Relaxed structures from a DFT study of N on O's site in amorphous In-Ga-Zn oxide (In:Ga:Zn = 2:2:1)

They can include metastable forms and reference structures, such as a clean host or a free molecule. Learned potentials proposed many of the starting structures, and made any amorphous part.

A periodic cell (Ga28In28NO97Zn14, charge -1), relaxed in HSE06:
168
Lattice="12.8972 0 0 0 12.8972 0 0 0 12.8972" pbc="T T T"
O 9.523 2.357 0.084
O 10.341 5.056 0.191
Ga 8.072 3.513 0.331
O 9.315 7.906 0.437
O 7.202 10.211 0.507
Zn 0.855 12.465 0.46
O 1.945 1.059 0.73
In 5.404 1.33 0.73
Ga 11.314 3.517 0.703
O 11.842 10.751 0.811
O 4.766 12.122 0.872
Ga 10.664 6.708 1.019
Ga 4.285 4.464 1.131
O 0.03 4.583 1.089
Ga 10.155 11.494 1.058
O 12.218 7.586 1.425
O 2 8.697 1.447
Ga 8.286 9.017 1.464
In 3.212 10.72 1.461
O 7.135 0.633 1.56
O 5.899 5.344 1.646
O 2.823 5.457 1.589
O 4.202 2.736 1.671
Zn 0.077 9.447 1.742
Zn 6.636 11.707 1.69
O 4.654 9.306 1.913
O 10.111 0.103 2.149
O 1.365 11.303 2.073
O 8.221 3.637 2.173
O 9.409 10.279 2.189
In 8.732 1.636 2.341
Zn 2.591 1.778 2.399
Ga 1.28 4.737 2.376
O 10.986 3.057 2.488
In 2.84 7.308 2.819
O 10.544 6.214 2.852
O 7.283 8.428 2.864
O 12.763 0.495 3.233
O 1.417 3.127 3.162
Zn 9.701 4.524 3.216
Ga 5.868 9.525 3.299
Ga 6.083 5.563 3.433
O 0.989 6.23 3.408
Ga 12.074 7.217 3.358
O 12.146 9.244 3.454
O 6.452 11.256 3.558
Ga 1.288 12.326 3.638
Ga 11.071 0.036 3.721
O 2.938 0.232 3.726
O 4.452 6.409 3.832
Zn 10.313 9.852 3.847
In 12.499 2.563 4.055
O 7.566 1.341 4.28
O 2.477 8.675 4.324
O 5.925 4.037 4.48
O 7.393 6.208 4.483
O 10.415 11.588 4.723
O 10.74 1.494 4.792
O 9.685 8.43 4.932
Ga 6.076 2.301 4.986
O 5.671 8.925 5.046
Zn 7.556 12.156 4.982
In 7.703 8.172 5.119
In 0.516 9.26 5.109
O 0.971 11.305 5.096
O 9.142 4.102 5.159
N 12.473 7.362 5.295
O 12.056 4.274 5.373
O 2.416 4.555 5.524
In 0.692 5.668 5.618
In 3.915 12.747 5.579
O 4.387 1.92 5.678
O 0.725 1.955 5.742
In 4.013 5.739 5.747
In 9.003 2.037 5.775
Ga 3.41 9.012 5.859
Zn 2.459 2.662 6.011
O 4.059 10.699 5.953
In 7.295 4.932 6.141
O 7.796 10.283 6.135
Ga 5.897 10.433 6.296
O 5.978 12.394 6.292
Ga 10.544 4.491 6.352
In 10.907 7.95 6.5
O 8.731 0.142 6.596
O 6.944 2.546 6.675
O 3.919 7.526 6.814
O 11.911 10.092 6.782
In 10.556 11.921 6.757
O 1.769 9.301 6.905
O 5.384 5.041 7.075
O 7.448 7.137 7.073
In 0.926 11.532 7.147
Zn 12.396 1.98 7.183
O 2.55 12.838 7.169
O 10.389 6.036 7.278
O 10.27 2.903 7.379
O 12.217 0.054 7.65
O 1.395 6.098 7.618
Zn 5.639 7.555 7.766
In 7.131 0.42 7.946
In 5.101 3.159 7.868
O 8.201 4.745 8.027
O 5.949 9.561 7.974
O 2.977 2.936 8.079
Ga 1.539 7.885 8.082
O 9.685 8.4 8.188
Ga 8.835 6.574 8.254
In 8.216 9.995 8.266
O 9.947 11.164 8.556
O 5.297 1.189 8.754
O 0.001 2.888 8.808
Ga 9.051 3.327 8.787
In 1.575 4.387 8.837
O 12.72 8.063 8.835
In 3.24 0.746 8.914
In 11.506 9.803 8.871
O 0.509 11.073 9.193
O 7.146 11.629 9.197
O 8.06 1.904 9.361
Zn 5.337 10.743 9.362
O 2.615 8.517 9.466
O 5.495 7.392 9.722
In 12.705 0.234 9.829
O 3.686 11.672 9.818
O 5.383 3.611 9.91
O 3.168 5.654 9.86
O 8.408 6.577 10.091
O 1.719 0.926 10.233
O 11.004 1.387 10.206
O 10.057 4.066 10.191
Ga 11.766 3.221 10.271
O 0.063 4.968 10.252
Ga 3.756 7.353 10.346
In 2.088 10.382 10.404
O 8.051 9.29 10.494
In 12.637 7.054 10.604
Ga 7.048 7.723 10.61
In 6.269 1.879 10.669
Ga 4.066 4.397 10.84
O 11.054 9.667 10.868
Ga 9.543 5.485 11.332
O 10.761 6.889 11.305
In 9.428 0.918 11.446
O 5.515 10.603 11.393
O 7.419 0.353 11.496
Zn 9.663 8.502 11.453
In 7.602 11.18 11.453
O 2.626 3.509 11.58
O 4.472 0.937 11.658
O 0.751 9.251 11.677
O 12.804 12.179 11.697
Ga 4.295 11.97 11.811
Zn 2.456 1.594 11.901
Ga 12.217 10.479 11.943
O 1.236 6.61 11.962
O 3.684 8.201 11.995
O 12.282 3.024 12.051
In 0.938 4.545 12.161
O 7.906 5.061 12.24
O 4.744 5.18 12.345
O 2.708 11.132 12.321
O 9.548 11.842 12.265
O 6.547 7.609 12.381
O 6.488 2.808 12.594
Ga 1.944 8.121 12.624
Ga 6.387 5.878 12.833
Zn 5.391 9.145 12.847
